Relaxed structures from a DFT study of La on Ag's site at the intrinsic stacking fault on (111) in Ag (Fm-3m)

They can include metastable forms, forms that only their symmetry keeps from distorting, and reference structures, such as a clean host or a free molecule. Many lattices were held, and may come from another functional. Learned potentials proposed many of the starting structures, and made any amorphous part.

A periodic cell with the fault and a point defect at one site (131 Ag and 1 La atoms), relaxed in r2SCAN:
132
Lattice="8.7106 -5.0291 0 0 10.0582 0 0 0 26.1051" pbc="T T T"
Ag 5.806 -3.352 2.346
Ag 8.709 -3.352 2.341
Ag 4.35 -0.835 2.337
Ag 7.258 -0.837 2.346
Ag 2.905 1.677 2.341
Ag 5.808 1.677 2.346
Ag 1.452 4.185 2.337
Ag 4.356 4.192 2.346
Ag 7.264 4.194 2.337
Ag 0 6.704 2.346
Ag 2.904 6.704 2.346
Ag 1.452 9.218 2.341
Ag 7.256 -4.188 4.704
Ag 5.791 -1.667 4.696
Ag 8.707 -1.675 4.704
Ag 1.452 0.838 4.694
Ag 4.359 0.841 4.704
Ag 7.259 0.838 4.717
Ag 2.907 3.354 4.704
Ag 5.824 3.362 4.696
Ag 1.452 5.848 4.696
Ag 4.355 5.867 4.717
Ag 0.001 8.378 4.704
Ag 2.903 8.378 4.704
Ag 7.221 -2.493 7.031
Ag 2.908 -0.003 7.047
Ag 1.452 2.52 7.047
Ag 4.393 2.536 7.031
Ag 8.706 5.027 7.047
Ag 1.452 7.5 7.031
Ag 5.796 0.008 7.089
Ag 8.709 -0.013 7.089
Ag 7.271 2.52 7.089
Ag 2.905 5.016 7.089
Ag 5.818 5.037 7.089
Ag 4.343 7.549 7.089
Ag 8.646 -3.315 9.34
Ag 2.968 1.714 9.34
Ag 1.452 9.145 9.34
Ag 5.781 -3.329 9.446
Ag 7.225 -0.827 9.446
Ag 5.833 1.701 9.446
Ag 4.389 4.202 9.446
Ag 0.008 6.671 9.446
Ag 2.896 6.671 9.446
Ag 4.313 -0.814 9.486
Ag 1.452 4.142 9.486
Ag 7.301 4.216 9.486
Ag 5.769 -1.654 11.853
Ag 8.615 -1.598 11.852
La 1.452 0.838 11.854
Ag 7.259 0.838 11.85
Ag 4.471 0.882 11.852
Ag 8.691 3.231 11.852
Ag 2.999 3.431 11.852
Ag 5.845 3.375 11.853
Ag 1.452 5.823 11.853
Ag 4.355 5.867 11.85
Ag 7.144 5.911 11.852
Ag 2.923 8.26 11.852
Ag 4.314 -0.815 14.229
Ag 1.452 4.144 14.229
Ag 7.3 4.215 14.229
Ag 5.78 -3.335 14.259
Ag 7.23 -0.824 14.259
Ag 5.834 1.694 14.259
Ag 4.384 4.205 14.259
Ag 0.002 6.673 14.259
Ag 2.901 6.673 14.259
Ag 8.641 -3.313 14.359
Ag 2.973 1.717 14.359
Ag 1.452 9.14 14.359
Ag 5.809 -1.678 16.621
Ag 1.452 0.838 16.641
Ag 7.259 0.838 16.631
Ag 5.805 3.351 16.621
Ag 1.452 5.87 16.621
Ag 4.355 5.867 16.631
Ag 2.925 -1.688 16.662
Ag 4.376 0.825 16.662
Ag 8.689 3.341 16.662
Ag 0.001 3.377 16.662
Ag 2.903 3.377 16.662
Ag 7.238 5.854 16.662
Ag 4.365 -2.517 19.006
Ag 7.259 -2.515 19.002
Ag 0.001 0.001 19.005
Ag 2.902 0.001 19.005
Ag 5.814 -0.007 19.006
Ag 1.452 2.513 19.005
Ag 4.355 2.514 19.002
Ag 7.249 2.512 19.006
Ag 0.002 5.039 19.006
Ag 2.901 5.039 19.006
Ag 5.8 5.022 19.006
Ag 1.452 7.544 19.002
Ag 5.809 -3.355 21.366
Ag 8.71 -3.352 21.366
Ag 4.355 -0.838 21.363
Ag 7.262 -0.839 21.366
Ag 2.905 1.677 21.366
Ag 5.805 1.675 21.366
Ag 1.452 4.191 21.363
Ag 4.353 4.19 21.366
Ag 7.259 4.191 21.363
Ag -0.001 6.708 21.366
Ag 2.904 6.708 21.366
Ag 1.452 9.219 21.366
Ag 2.905 -1.676 23.727
Ag 5.806 -1.676 23.726
Ag 1.452 0.838 23.72
Ag 4.356 0.837 23.727
Ag 7.259 0.838 23.725
Ag 0.001 3.354 23.727
Ag 2.903 3.354 23.727
Ag 5.808 3.353 23.726
Ag 8.709 3.353 23.727
Ag 1.452 5.866 23.726
Ag 4.355 5.867 23.725
Ag 7.258 5.866 23.727
Ag 4.355 -2.515 26.088
Ag 7.258 -2.514 26.085
Ag 0.003 0.002 26.083
Ag 2.901 0.002 26.083
Ag 5.807 0.001 26.088
Ag 1.452 2.511 26.083
Ag 4.356 2.515 26.085
Ag 7.259 2.514 26.088
Ag -0.001 5.029 26.088
Ag 2.904 5.029 26.088
Ag 5.807 5.03 26.088
Ag 1.452 7.542 26.085

A periodic cell with the fault and a point defect at one site (131 Ag and 1 La atoms), relaxed in r2SCAN:
132
Lattice="8.7106 -5.0291 0 0 10.0582 0 0 0 26.1051" pbc="T T T"
Ag 5.807 -3.353 2.336
Ag 8.708 -3.351 2.332
Ag 4.355 -0.841 2.332
Ag 7.245 -0.83 2.321
Ag 2.904 1.676 2.326
Ag 5.81 1.678 2.332
Ag 1.449 4.193 2.332
Ag 4.358 4.193 2.332
Ag 7.273 4.199 2.321
Ag 0 6.705 2.336
Ag 2.904 6.689 2.321
Ag 1.452 9.217 2.332
Ag 7.266 -4.185 4.71
Ag 5.798 -1.673 4.71
Ag 8.675 -1.656 4.66
Ag 1.448 0.836 4.68
Ag 4.359 0.836 4.68
Ag 7.252 0.844 4.71
Ag 2.904 3.357 4.68
Ag 5.843 3.373 4.66
Ag 1.45 5.858 4.71
Ag 4.357 5.858 4.71
Ag 2.904 8.341 4.66
Ag 0.009 8.385 4.71
Ag 2.904 -0.074 6.976
Ag 1.388 2.552 6.976
Ag 4.42 2.552 6.976
Ag 7.237 -2.498 7.073
Ag 0.028 0.016 7.099
Ag 5.779 0.016 7.099
Ag 8.686 0.011 7.073
Ag 7.28 2.531 7.073
Ag 2.904 4.996 7.099
Ag 5.832 5.04 7.073
Ag 1.455 7.517 7.073
Ag 4.352 7.517 7.073
Ag 5.807 -3.353 9.473
Ag 8.597 -3.351 9.475
Ag 4.41 -0.937 9.475
Ag 7.258 -0.838 9.476
La 2.904 1.676 9.484
Ag 5.92 1.678 9.475
Ag 7.26 4.191 9.476
Ag 1.393 4.288 9.475
Ag 4.414 4.288 9.475
Ag 0 6.705 9.473
Ag 2.904 6.704 9.476
Ag 1.397 9.121 9.475
Ag 5.826 -1.69 11.879
Ag 2.904 -1.646 11.863
Ag 7.281 0.829 11.879
Ag 0.026 3.337 11.863
Ag 5.781 3.337 11.863
Ag 8.692 3.339 11.879
Ag 1.449 5.891 11.879
Ag 4.358 5.891 11.879
Ag 7.237 5.858 11.879
Ag 1.38 0.797 11.977
Ag 4.427 0.797 11.977
Ag 2.904 3.436 11.977
Ag 7.251 -0.833 14.248
Ag 7.267 4.196 14.248
Ag 2.904 6.696 14.248
Ag 5.807 -3.353 14.256
Ag 8.692 -3.339 14.29
Ag 4.353 -0.862 14.29
Ag 2.904 1.676 14.262
Ag 5.826 1.691 14.29
Ag 1.43 4.2 14.29
Ag 4.377 4.2 14.29
Ag 0 6.705 14.256
Ag 1.455 9.196 14.29
Ag 5.812 -1.679 16.635
Ag 8.704 -1.673 16.639
Ag 1.453 0.839 16.631
Ag 4.354 0.839 16.631
Ag 7.264 0.836 16.635
Ag 8.706 3.35 16.635
Ag 2.904 3.351 16.631
Ag 5.813 3.356 16.639
Ag 1.452 5.873 16.635
Ag 4.356 5.873 16.635
Ag 7.254 5.865 16.635
Ag 2.904 8.375 16.639
Ag 4.356 -2.513 18.996
Ag 7.26 -2.516 18.996
Ag 0 0 18.991
Ag 2.904 0 18.993
Ag 5.807 0 18.991
Ag 1.452 2.515 18.993
Ag 4.355 2.515 18.993
Ag 7.258 2.513 18.996
Ag 0.002 5.029 18.996
Ag 2.904 5.029 18.991
Ag 5.805 5.029 18.996
Ag 1.451 7.545 18.996
Ag 2.904 1.676 21.349
Ag 5.807 -3.353 21.356
Ag 1.45 -0.837 21.356
Ag 4.357 -0.837 21.356
Ag 7.258 -0.838 21.356
Ag 0 1.675 21.356
Ag 5.807 1.675 21.356
Ag 1.453 4.192 21.356
Ag 4.354 4.192 21.356
Ag 7.259 4.191 21.356
Ag 0 6.705 21.356
Ag 2.904 6.705 21.356
Ag 7.258 -4.191 23.717
Ag 2.904 -1.676 23.713
Ag 5.807 -1.677 23.717
Ag 1.455 0.84 23.712
Ag 4.352 0.84 23.712
Ag 7.259 0.838 23.717
Ag 2.904 3.349 23.712
Ag 0 3.353 23.713
Ag 5.807 3.353 23.713
Ag 1.451 5.868 23.717
Ag 4.356 5.868 23.717
Ag 0 8.381 23.717
Ag 4.355 -2.515 26.077
Ag 7.259 -2.514 26.077
Ag 0.005 0.003 26.07
Ag 2.904 -0.002 26.077
Ag 5.802 0.003 26.07
Ag 1.45 2.515 26.077
Ag 4.357 2.515 26.077
Ag 7.259 2.515 26.077
Ag 0 5.029 26.077
Ag 2.904 5.023 26.07
Ag 5.807 5.029 26.077
Ag 1.452 7.544 26.077

A periodic cell with the fault and a point defect at one site (131 Ag and 1 La atoms), relaxed in r2SCAN:
132
Lattice="8.7106 -5.0291 0 0 10.0582 0 0 0 26.1051" pbc="T T T"
Ag 5.771 -3.332 2.288
Ag 1.456 -0.841 2.308
Ag 4.349 -0.832 2.338
Ag 7.257 -0.847 2.338
Ag 0 1.681 2.308
Ag 2.939 1.697 2.288
Ag 5.816 1.679 2.338
Ag 1.454 4.182 2.338
Ag 4.362 4.197 2.338
Ag 7.255 4.188 2.308
Ag 0 6.664 2.288
Ag 2.895 6.708 2.338
Ag 7.194 -4.153 4.602
Ag 1.517 0.876 4.602
Ag 0 8.306 4.602
Ag 2.876 -1.661 4.726
Ag 5.783 -1.665 4.701
Ag 7.261 0.812 4.701
Ag 4.377 0.853 4.701
Ag 0 3.321 4.726
Ag 2.927 3.364 4.701
Ag 5.834 3.368 4.726
Ag 1.449 5.841 4.701
Ag 4.334 5.883 4.701
Ag 4.355 -2.515 7.103
Ag 7.202 -2.417 7.103
La 0 0 7.102
Ag 3.016 0 7.103
Ag 5.807 0 7.103
Ag 7.202 2.417 7.103
Ag 4.355 2.515 7.103
Ag 1.508 2.612 7.103
Ag 0 5.029 7.103
Ag 2.904 5.029 7.103
Ag 5.694 5.029 7.103
Ag 1.508 7.446 7.103
Ag 5.835 -3.369 9.48
Ag 4.377 -0.853 9.505
Ag 7.261 -0.812 9.505
Ag 2.876 1.66 9.48
Ag 5.783 1.665 9.505
Ag 1.45 4.217 9.505
Ag 4.334 4.176 9.505
Ag 0 6.737 9.48
Ag 2.928 6.694 9.505
Ag 1.518 -0.876 9.602
Ag 0 1.753 9.602
Ag 7.193 4.153 9.602
Ag 7.256 -4.189 11.901
Ag 2.938 -1.697 11.921
Ag 5.816 -1.678 11.872
Ag 1.455 0.84 11.901
Ag 4.349 0.832 11.872
Ag 7.256 0.847 11.872
Ag 5.772 3.333 11.921
Ag 0 3.393 11.921
Ag 2.895 3.351 11.872
Ag 1.455 5.876 11.872
Ag 4.361 5.861 11.872
Ag 0 8.378 11.901
Ag 5.802 -3.35 14.254
Ag 1.453 -0.839 14.26
Ag 4.361 -0.834 14.263
Ag 7.253 -0.836 14.263
Ag 0 1.678 14.26
Ag 2.908 1.679 14.254
Ag 5.808 1.67 14.263
Ag 1.458 4.193 14.263
Ag 4.35 4.195 14.263
Ag 7.257 4.19 14.26
Ag 0 6.7 14.254
Ag 2.903 6.699 14.263
Ag 7.258 -4.19 16.621
Ag 2.904 -1.676 16.622
Ag 5.808 -1.677 16.625
Ag 1.453 0.839 16.621
Ag 4.354 0.838 16.625
Ag 7.259 0.839 16.625
Ag 0 3.353 16.622
Ag 2.903 3.352 16.625
Ag 5.807 3.353 16.622
Ag 1.452 5.868 16.625
Ag 4.356 5.867 16.625
Ag 0 8.38 16.621
Ag 4.355 -2.514 18.985
Ag 7.26 -2.514 18.985
Ag 0 0 18.976
Ag 2.904 -0.001 18.985
Ag 5.807 0 18.985
Ag 1.451 2.515 18.985
Ag 4.356 2.515 18.985
Ag 7.258 2.515 18.985
Ag 0 5.029 18.985
Ag 2.904 5.029 18.985
Ag 5.807 5.028 18.985
Ag 1.453 7.544 18.985
Ag 5.807 -3.353 21.342
Ag 1.449 -0.836 21.341
Ag 4.356 -0.838 21.346
Ag 7.259 -0.838 21.346
Ag 0 1.673 21.341
Ag 2.903 1.676 21.342
Ag 5.807 1.676 21.346
Ag 1.452 4.191 21.346
Ag 4.355 4.191 21.346
Ag 7.262 4.193 21.341
Ag 0 6.706 21.342
Ag 2.904 6.705 21.346
Ag 7.258 -4.19 23.705
Ag 2.898 -1.673 23.699
Ag 5.807 -1.677 23.706
Ag 1.453 0.839 23.705
Ag 4.355 0.838 23.706
Ag 7.259 0.838 23.706
Ag 0 3.347 23.699
Ag 2.903 3.353 23.706
Ag 5.812 3.356 23.699
Ag 1.452 5.867 23.706
Ag 4.356 5.867 23.706
Ag 0 8.38 23.705
Ag 4.341 -2.507 26.054
Ag 7.256 -2.513 26.066
Ag 0 0 26.06
Ag 2.906 0.002 26.066
Ag 5.807 0 26.069
Ag 1.455 2.516 26.066
Ag 4.369 2.523 26.054
Ag 7.259 2.511 26.066
Ag 0 5.013 26.054
Ag 2.904 5.029 26.069
Ag 5.804 5.031 26.066
Ag 1.452 7.54 26.066

A periodic cell with the fault and a point defect at one site (131 Ag and 1 La atoms), relaxed in r2SCAN:
132
Lattice="8.7106 -5.0291 0 0 10.0582 0 0 0 26.1051" pbc="T T T"
Ag 5.807 -3.353 2.359
Ag 8.598 -3.353 2.359
Ag 4.412 -0.936 2.359
Ag 7.259 -0.838 2.359
La 2.904 1.676 2.359
Ag 5.92 1.676 2.359
Ag 7.259 4.191 2.359
Ag 1.395 4.289 2.359
Ag 4.412 4.289 2.359
Ag 0 6.705 2.359
Ag 2.904 6.705 2.359
Ag 1.395 9.122 2.359
Ag 2.904 -1.644 4.736
Ag 0.028 3.337 4.736
Ag 5.779 3.337 4.736
Ag 5.832 -1.687 4.761
Ag 7.281 0.823 4.761
Ag 8.686 3.342 4.761
Ag 1.454 5.894 4.761
Ag 4.353 5.894 4.761
Ag 7.237 5.852 4.761
Ag 1.386 0.8 4.86
Ag 4.421 0.8 4.86
Ag 2.904 3.428 4.86
Ag 4.357 -2.505 7.124
Ag 7.266 -2.521 7.124
Ag 7.252 2.508 7.124
Ag 0.009 5.026 7.124
Ag 5.798 5.026 7.124
Ag 1.45 7.553 7.124
Ag 2.904 -0.005 7.155
Ag 5.843 -0.021 7.174
Ag 1.447 2.517 7.155
Ag 4.36 2.517 7.155
Ag 8.675 5.008 7.174
Ag 2.904 5.071 7.174
Ag 5.807 -3.353 9.497
Ag 8.708 -3.354 9.501
Ag 4.358 -0.84 9.501
Ag 7.273 -0.846 9.512
Ag 2.904 1.676 9.508
Ag 5.81 1.675 9.501
Ag 1.452 4.194 9.501
Ag 4.355 4.194 9.501
Ag 7.245 4.183 9.512
Ag 0 6.705 9.497
Ag 2.904 6.722 9.512
Ag 1.449 9.218 9.501
Ag 7.259 -4.191 11.866
Ag 2.904 -1.671 11.872
Ag 5.807 -1.676 11.866
Ag 1.45 0.837 11.865
Ag 4.357 0.837 11.865
Ag 7.259 0.838 11.866
Ag 0.005 3.35 11.872
Ag 5.802 3.35 11.872
Ag 2.904 3.355 11.865
Ag 1.452 5.867 11.866
Ag 4.355 5.867 11.866
Ag 0 8.382 11.866
Ag 5.807 -3.353 14.235
Ag 1.45 -0.838 14.238
Ag 4.357 -0.838 14.238
Ag 7.26 -0.839 14.236
Ag -0.001 1.674 14.238
Ag 2.904 1.676 14.229
Ag 5.808 1.674 14.238
Ag 1.453 4.192 14.238
Ag 4.354 4.192 14.238
Ag 7.258 4.19 14.236
Ag 0 6.705 14.235
Ag 2.904 6.706 14.236
Ag 7.258 -4.191 16.602
Ag 2.904 -1.676 16.599
Ag 5.808 -1.677 16.602
Ag 1.455 0.84 16.598
Ag 4.352 0.84 16.598
Ag 7.26 0.838 16.602
Ag 2.904 3.349 16.598
Ag 0 3.353 16.599
Ag 5.807 3.353 16.599
Ag 1.452 5.868 16.602
Ag 4.355 5.868 16.602
Ag -0.001 8.381 16.602
Ag 4.355 -2.514 18.963
Ag 7.259 -2.515 18.963
Ag 0.005 0.003 18.956
Ag 2.904 -0.001 18.963
Ag 5.802 0.003 18.956
Ag 1.451 2.515 18.963
Ag 4.357 2.515 18.963
Ag 7.259 2.515 18.963
Ag 0 5.029 18.963
Ag 2.904 5.023 18.956
Ag 5.807 5.029 18.963
Ag 1.452 7.544 18.963
Ag 5.807 -3.353 21.327
Ag 8.708 -3.351 21.323
Ag 4.355 -0.842 21.323
Ag 7.245 -0.83 21.312
Ag 2.904 1.676 21.317
Ag 5.81 1.678 21.323
Ag 1.449 4.193 21.323
Ag 4.358 4.193 21.323
Ag 7.273 4.199 21.312
Ag 0 6.705 21.327
Ag 2.904 6.689 21.312
Ag 1.452 9.217 21.323
Ag 8.675 -1.656 23.65
Ag 5.843 3.374 23.65
Ag 2.904 8.34 23.65
Ag 7.266 -4.185 23.7
Ag 5.798 -1.673 23.7
Ag 1.448 0.836 23.669
Ag 4.36 0.836 23.669
Ag 7.252 0.844 23.7
Ag 2.904 3.358 23.669
Ag 1.45 5.858 23.7
Ag 4.357 5.858 23.7
Ag 0.009 8.385 23.7
Ag 2.904 -0.076 25.964
Ag 1.386 2.552 25.964
Ag 4.421 2.552 25.964
Ag 7.237 -2.499 26.063
Ag 0.028 0.016 26.087
Ag 5.779 0.016 26.087
Ag 8.686 0.011 26.063
Ag 7.28 2.53 26.063
Ag 2.904 4.997 26.087
Ag 5.831 5.04 26.063
Ag 1.455 7.517 26.063
Ag 4.353 7.517 26.063

A periodic cell with the fault and a point defect at one site (131 Ag and 1 La atoms), relaxed in r2SCAN:
132
Lattice="8.7106 -5.0291 0 0 10.0582 0 0 0 26.1051" pbc="T T T"
Ag 5.835 -3.369 2.365
Ag 4.377 -0.854 2.389
Ag 7.262 -0.812 2.389
Ag 2.876 1.661 2.365
Ag 5.783 1.666 2.389
Ag 1.449 4.217 2.389
Ag 4.334 4.176 2.389
Ag 0 6.737 2.365
Ag 2.927 6.695 2.389
Ag 1.517 -0.876 2.487
Ag 0 1.751 2.487
Ag 7.194 4.153 2.487
Ag 7.255 -4.188 4.782
Ag 2.939 -1.697 4.801
Ag 5.816 -1.679 4.752
Ag 1.456 0.841 4.782
Ag 4.349 0.832 4.752
Ag 7.257 0.847 4.752
Ag 2.895 3.35 4.752
Ag 5.772 3.332 4.801
Ag 0 3.394 4.801
Ag 1.454 5.876 4.752
Ag 4.362 5.861 4.752
Ag 0 8.377 4.782
Ag 4.369 -2.523 7.14
Ag 7.259 -2.511 7.129
Ag 0 0 7.135
Ag 2.906 -0.002 7.129
Ag 5.807 0 7.125
Ag 1.452 2.518 7.129
Ag 4.341 2.506 7.14
Ag 7.256 2.513 7.129
Ag 0 5.045 7.14
Ag 2.904 5.029 7.125
Ag 5.804 5.027 7.129
Ag 1.455 7.542 7.129
Ag 5.812 -3.356 9.496
Ag 1.453 -0.839 9.489
Ag 4.355 -0.838 9.489
Ag 7.259 -0.838 9.489
Ag 0 1.678 9.489
Ag 2.899 1.673 9.496
Ag 5.807 1.676 9.489
Ag 1.452 4.191 9.489
Ag 4.355 4.191 9.489
Ag 7.258 4.19 9.489
Ag 0 6.711 9.496
Ag 2.903 6.705 9.489
Ag 7.261 -4.192 11.858
Ag 2.904 -1.677 11.858
Ag 5.807 -1.676 11.855
Ag 1.45 0.837 11.858
Ag 4.356 0.838 11.855
Ag 7.258 0.838 11.855
Ag 0 3.353 11.858
Ag 2.903 3.354 11.855
Ag 5.806 3.352 11.858
Ag 1.453 5.867 11.855
Ag 4.355 5.867 11.855
Ag 0 8.384 11.858
Ag 5.806 -3.352 14.223
Ag 1.45 -0.837 14.223
Ag 4.356 -0.838 14.226
Ag 7.258 -0.838 14.226
Ag 0 1.674 14.223
Ag 2.904 1.677 14.223
Ag 5.807 1.676 14.226
Ag 1.453 4.191 14.226
Ag 4.355 4.192 14.226
Ag 7.261 4.192 14.223
Ag 0 6.705 14.223
Ag 2.903 6.705 14.226
Ag 7.258 -4.19 16.591
Ag 2.899 -1.673 16.585
Ag 5.807 -1.676 16.591
Ag 1.453 0.839 16.591
Ag 4.355 0.838 16.591
Ag 7.259 0.838 16.591
Ag 0 3.347 16.585
Ag 2.903 3.353 16.591
Ag 5.812 3.356 16.585
Ag 1.452 5.867 16.591
Ag 4.355 5.867 16.591
Ag 0 8.38 16.591
Ag 4.341 -2.506 18.941
Ag 0 0 18.946
Ag 4.369 2.523 18.941
Ag 0 5.013 18.941
Ag 7.256 -2.513 18.952
Ag 2.906 0.002 18.952
Ag 5.807 0 18.956
Ag 1.455 2.516 18.952
Ag 7.259 2.511 18.952
Ag 2.904 5.029 18.956
Ag 5.804 5.031 18.952
Ag 1.452 7.54 18.952
Ag 5.772 -3.332 21.279
Ag 1.456 -0.841 21.298
Ag 4.349 -0.832 21.329
Ag 7.257 -0.847 21.329
Ag 0 1.681 21.298
Ag 2.939 1.697 21.279
Ag 5.816 1.679 21.329
Ag 1.454 4.182 21.329
Ag 4.362 4.197 21.329
Ag 7.255 4.188 21.298
Ag 0 6.665 21.279
Ag 2.895 6.708 21.329
Ag 7.194 -4.153 23.593
Ag 1.517 0.876 23.593
Ag 0 8.307 23.593
Ag 2.876 -1.661 23.716
Ag 5.783 -1.666 23.692
Ag 7.262 0.812 23.692
Ag 4.377 0.854 23.692
Ag 0 3.321 23.716
Ag 2.927 3.363 23.692
Ag 5.835 3.369 23.716
Ag 1.449 5.841 23.692
Ag 4.334 5.883 23.692
Ag 4.355 -2.515 26.093
Ag 7.203 -2.417 26.093
La 0 0 26.093
Ag 3.016 0 26.093
Ag 5.807 0 26.093
Ag 7.203 2.417 26.093
Ag 4.355 2.515 26.093
Ag 1.508 2.612 26.093
Ag 0 5.029 26.093
Ag 2.904 5.029 26.093
Ag 5.695 5.029 26.093
Ag 1.508 7.447 26.093
